Relaxed structures from a DFT study of Ru(dmbd)(CO)3 adsorbed on Ru(0001)

They can include metastable forms and reference structures, such as a clean host or a free molecule. Learned potentials proposed many of the starting structures, and made any amorphous part.

A slab (C9H10O3Ru101), relaxed in rev-vdW-DF2 with the first 50 atoms held:
123
Lattice="13.5531 0 0 -6.7765 11.7373 0 0 0 25" pbc="T T F"
Ru 0 1.565 6
Ru 2.711 1.565 6
Ru 5.421 1.565 6
Ru 8.132 1.565 6
Ru 10.842 1.565 6
Ru -1.355 3.912 6
Ru 1.355 3.912 6
Ru 4.066 3.912 6
Ru 6.777 3.912 6
Ru 9.487 3.912 6
Ru -2.711 6.26 6
Ru 0 6.26 6
Ru 2.711 6.26 6
Ru 5.421 6.26 6
Ru 8.132 6.26 6
Ru -4.066 8.607 6
Ru -1.355 8.607 6
Ru 1.355 8.607 6
Ru 4.066 8.607 6
Ru 6.776 8.607 6
Ru -5.421 10.955 6
Ru -2.711 10.955 6
Ru 0 10.955 6
Ru 2.711 10.955 6
Ru 5.421 10.955 6
Ru 1.355 0.782 8.138
Ru 4.066 0.782 8.138
Ru 6.777 0.782 8.138
Ru 9.487 0.782 8.138
Ru 12.198 0.782 8.138
Ru 0 3.13 8.138
Ru 2.711 3.13 8.138
Ru 5.421 3.13 8.138
Ru 8.132 3.13 8.138
Ru 10.843 3.13 8.138
Ru -1.355 5.477 8.138
Ru 1.355 5.477 8.138
Ru 4.066 5.477 8.138
Ru 6.777 5.477 8.138
Ru 9.487 5.477 8.138
Ru -2.711 7.825 8.138
Ru 0 7.825 8.138
Ru 2.711 7.825 8.138
Ru 5.421 7.825 8.138
Ru 8.132 7.825 8.138
Ru -4.066 10.172 8.138
Ru -1.355 10.172 8.138
Ru 1.355 10.172 8.138
Ru 4.066 10.172 8.138
Ru 6.777 10.172 8.138
Ru 10.848 1.573 10.25
Ru 5.426 6.257 10.25
Ru 2.707 10.936 10.217
Ru 0.005 1.565 10.277
Ru 2.708 1.566 10.278
Ru 5.416 1.566 10.274
Ru 8.118 1.569 10.257
Ru -1.353 3.924 10.28
Ru 1.36 3.915 10.278
Ru 4.069 3.911 10.278
Ru 6.781 3.918 10.293
Ru 9.48 3.913 10.274
Ru -2.71 6.259 10.272
Ru -0.001 6.251 10.269
Ru 2.711 6.257 10.273
Ru 8.125 6.258 10.269
Ru -4.067 8.612 10.271
Ru -1.364 8.604 10.263
Ru 1.353 8.624 10.284
Ru 4.062 8.611 10.286
Ru 6.772 8.611 10.278
Ru 5.417 10.946 10.284
Ru -5.418 10.954 10.263
Ru -2.715 10.955 10.285
Ru 0.018 10.953 10.292
Ru 1.35 0.788 12.339
Ru 4.058 0.787 12.339
Ru 6.732 0.807 12.332
Ru 9.509 0.818 12.311
Ru 12.209 0.811 12.345
Ru 0.003 3.131 12.34
Ru 2.716 3.131 12.341
Ru 5.407 3.13 12.336
Ru 10.882 3.156 12.318
Ru -1.359 5.473 12.337
Ru 1.362 5.465 12.333
Ru 4.067 5.483 12.334
Ru 6.771 5.497 12.338
Ru 9.493 5.494 12.335
Ru -2.756 7.806 12.329
Ru -0.014 7.816 12.347
Ru 2.721 7.776 12.344
Ru 8.154 7.815 12.337
Ru -4.07 10.169 12.34
Ru 8.119 3.14 12.38
Ru 5.433 7.824 12.4
Ru -1.379 10.179 12.35
Ru 4.081 10.204 12.428
Ru 6.796 10.167 12.399
Ru 1.341 10.133 12.532
C 5.338 9.359 13.848
C 0.084 9.288 14.121
C 9.001 1.343 14.161
H -0.135 8.159 14.256
H -0.864 9.812 14.425
O 8.499 2.346 14.646
H 2.118 7.67 14.551
Ru 2.977 11.353 14.668
H 6.387 0.18 14.904
O 5.399 9.348 15.05
C 1.252 9.63 14.959
C 2.132 8.452 15.343
C 11.226 0.474 15.481
H 3.183 8.704 15.534
C 1.216 10.775 15.859
C 0.022 11.69 15.904
O 12.074 1.004 16.062
H 1.728 7.97 16.253
H 7.048 0.906 16.386
H -0.784 11.209 16.485
C 2.301 10.988 16.747
H 2.934 10.171 17.098
H 9.026 0.112 17.414

A slab (C9H10O3Ru101), relaxed in rev-vdW-DF2 with the first 50 atoms held:
123
Lattice="13.5531 0 0 -6.7765 11.7373 0 0 0 25" pbc="T T F"
Ru 0 1.565 6
Ru 2.711 1.565 6
Ru 5.421 1.565 6
Ru 8.132 1.565 6
Ru 10.842 1.565 6
Ru -1.355 3.912 6
Ru 1.355 3.912 6
Ru 4.066 3.912 6
Ru 6.777 3.912 6
Ru 9.487 3.912 6
Ru -2.711 6.26 6
Ru 0 6.26 6
Ru 2.711 6.26 6
Ru 5.421 6.26 6
Ru 8.132 6.26 6
Ru -4.066 8.607 6
Ru -1.355 8.607 6
Ru 1.355 8.607 6
Ru 4.066 8.607 6
Ru 6.776 8.607 6
Ru -5.421 10.955 6
Ru -2.711 10.955 6
Ru 0 10.955 6
Ru 2.711 10.955 6
Ru 5.421 10.955 6
Ru 1.355 0.782 8.138
Ru 4.066 0.782 8.138
Ru 6.777 0.782 8.138
Ru 9.487 0.782 8.138
Ru 12.198 0.782 8.138
Ru 0 3.13 8.138
Ru 2.711 3.13 8.138
Ru 5.421 3.13 8.138
Ru 8.132 3.13 8.138
Ru 10.843 3.13 8.138
Ru -1.355 5.477 8.138
Ru 1.355 5.477 8.138
Ru 4.066 5.477 8.138
Ru 6.777 5.477 8.138
Ru 9.487 5.477 8.138
Ru -2.711 7.825 8.138
Ru 0 7.825 8.138
Ru 2.711 7.825 8.138
Ru 5.421 7.825 8.138
Ru 8.132 7.825 8.138
Ru -4.066 10.172 8.138
Ru -1.355 10.172 8.138
Ru 1.355 10.172 8.138
Ru 4.066 10.172 8.138
Ru 6.777 10.172 8.138
Ru 0.007 1.567 10.269
Ru 2.713 1.566 10.275
Ru 5.42 1.565 10.267
Ru 8.129 1.567 10.274
Ru 10.834 1.568 10.268
Ru -1.356 3.916 10.265
Ru 1.353 3.913 10.277
Ru 4.066 3.91 10.275
Ru 6.775 3.91 10.275
Ru 9.489 3.914 10.277
Ru -2.709 6.259 10.264
Ru -0.003 6.259 10.264
Ru 2.713 6.254 10.269
Ru 5.422 6.274 10.281
Ru 8.129 6.253 10.268
Ru -4.06 8.614 10.266
Ru -1.356 8.604 10.277
Ru 1.347 8.614 10.266
Ru 4.087 8.619 10.284
Ru 6.756 8.618 10.283
Ru 5.419 10.925 10.294
Ru -5.43 10.95 10.274
Ru -2.71 10.957 10.274
Ru -0.003 10.957 10.274
Ru 2.716 10.952 10.274
Ru 1.393 0.79 12.329
Ru 4.067 0.782 12.337
Ru 6.777 0.782 12.336
Ru 9.448 0.795 12.329
Ru 12.197 0.859 12.338
Ru 2.709 3.13 12.337
Ru 5.423 3.127 12.337
Ru 8.132 3.13 12.338
Ru 0.02 3.155 12.324
Ru 10.822 3.155 12.326
Ru 1.344 5.447 12.324
Ru 4.074 5.435 12.331
Ru 6.774 5.435 12.332
Ru 9.501 5.449 12.326
Ru -1.354 5.477 12.343
Ru -2.681 7.827 12.326
Ru -0.03 7.83 12.325
Ru 2.639 7.792 12.332
Ru 8.21 7.787 12.332
Ru -4.034 10.196 12.329
Ru -1.355 10.173 12.338
Ru 1.323 10.198 12.329
Ru 4.022 10.206 12.508
Ru 6.819 10.204 12.508
Ru 5.423 7.744 12.562
C 3.879 8.413 13.965
C 6.972 8.432 13.96
C 5.403 11.225 14.005
O 2.847 7.878 14.447
O 8.004 7.9 14.446
O 12.182 0.65 14.469
Ru 5.42 9.417 14.767
H 2.995 10.023 16.185
H -5.719 10.096 16.174
C 4.067 10.082 16.39
C 6.761 10.123 16.384
H 4.42 11.066 16.7
H 6.381 11.097 16.693
H 4.364 6.733 16.793
H 6.57 6.767 16.795
C 4.715 8.883 16.823
C 6.152 8.905 16.821
H 2.898 7.731 16.928
H 8.004 7.811 16.929
C 3.95 7.654 17.223
C 6.955 7.702 17.224
H 3.992 7.554 18.321
H 6.916 7.605 18.323

A slab (C9H10O3Ru101), relaxed in rev-vdW-DF2 with the first 50 atoms held:
123
Lattice="13.5531 0 0 -6.7765 11.7373 0 0 0 25" pbc="T T F"
Ru 0 1.565 6
Ru 2.711 1.565 6
Ru 5.421 1.565 6
Ru 8.132 1.565 6
Ru 10.842 1.565 6
Ru -1.355 3.912 6
Ru 1.355 3.912 6
Ru 4.066 3.912 6
Ru 6.777 3.912 6
Ru 9.487 3.912 6
Ru -2.711 6.26 6
Ru 0 6.26 6
Ru 2.711 6.26 6
Ru 5.421 6.26 6
Ru 8.132 6.26 6
Ru -4.066 8.607 6
Ru -1.355 8.607 6
Ru 1.355 8.607 6
Ru 4.066 8.607 6
Ru 6.776 8.607 6
Ru -5.421 10.955 6
Ru -2.711 10.955 6
Ru 0 10.955 6
Ru 2.711 10.955 6
Ru 5.421 10.955 6
Ru 1.355 0.782 8.138
Ru 4.066 0.782 8.138
Ru 6.777 0.782 8.138
Ru 9.487 0.782 8.138
Ru 12.198 0.782 8.138
Ru 0 3.13 8.138
Ru 2.711 3.13 8.138
Ru 5.421 3.13 8.138
Ru 8.132 3.13 8.138
Ru 10.843 3.13 8.138
Ru -1.355 5.477 8.138
Ru 1.355 5.477 8.138
Ru 4.066 5.477 8.138
Ru 6.777 5.477 8.138
Ru 9.487 5.477 8.138
Ru -2.711 7.825 8.138
Ru 0 7.825 8.138
Ru 2.711 7.825 8.138
Ru 5.421 7.825 8.138
Ru 8.132 7.825 8.138
Ru -4.066 10.172 8.138
Ru -1.355 10.172 8.138
Ru 1.355 10.172 8.138
Ru 4.066 10.172 8.138
Ru 6.777 10.172 8.138
Ru -4.07 8.62 10.242
Ru 0.001 1.568 10.283
Ru 2.706 1.566 10.274
Ru 5.419 1.569 10.28
Ru 8.13 1.569 10.278
Ru 10.845 1.567 10.283
Ru -1.356 3.911 10.273
Ru 1.358 3.917 10.276
Ru 4.061 3.911 10.275
Ru 6.774 3.913 10.274
Ru 9.485 3.924 10.28
Ru -2.712 6.249 10.25
Ru 0.003 6.261 10.276
Ru 2.704 6.26 10.271
Ru 5.42 6.262 10.286
Ru 8.141 6.251 10.257
Ru -1.339 8.609 10.254
Ru 1.353 8.608 10.266
Ru 4.067 8.607 10.271
Ru 6.777 8.61 10.269
Ru 0.005 10.947 10.273
Ru -5.423 10.955 10.292
Ru -2.717 10.95 10.288
Ru 2.713 10.955 10.277
Ru 5.416 10.966 10.278
Ru 1.344 0.82 12.34
Ru 4.092 0.809 12.336
Ru 6.778 0.785 12.338
Ru 9.482 0.784 12.336
Ru 12.193 0.804 12.338
Ru 0.002 3.137 12.343
Ru 2.704 3.133 12.341
Ru 5.425 3.141 12.34
Ru 8.128 3.103 12.329
Ru 10.854 3.116 12.335
Ru -1.353 5.447 12.333
Ru 1.349 5.485 12.346
Ru 4.056 5.474 12.342
Ru 6.75 5.481 12.328
Ru -2.714 7.803 12.331
Ru 2.699 7.825 12.337
Ru 5.384 7.803 12.327
Ru 1.386 10.189 12.341
Ru 4.04 10.175 12.331
Ru 9.47 5.476 12.427
Ru 0.034 7.81 12.429
Ru 8.125 7.814 12.399
Ru -1.323 10.228 12.387
Ru 6.719 10.181 12.376
Ru -4.036 10.239 12.465
C -1.363 8.556 13.709
C 7.761 8.833 14.127
Ru -3.927 8.479 14.543
O 6.807 9.512 14.523
C -3.804 10.54 14.522
C 9.184 5.226 14.612
H 9.7 4.268 14.787
H 8.106 5.084 14.766
H -1.714 5.849 14.936
O -1.666 8.704 14.907
O -3.679 11.417 15.3
C 9.772 6.304 15.431
H 6.948 6.611 15.474
C -2.345 6.04 15.825
C 8.934 7.198 16.202
H -2.329 5.114 16.428
H -1.874 6.838 16.403
C 7.461 6.931 16.392
C -4.042 8.377 16.748
H 6.948 7.824 16.771
H -2.989 8.434 17.025
H 7.341 6.124 17.135
H -4.697 9.078 17.268
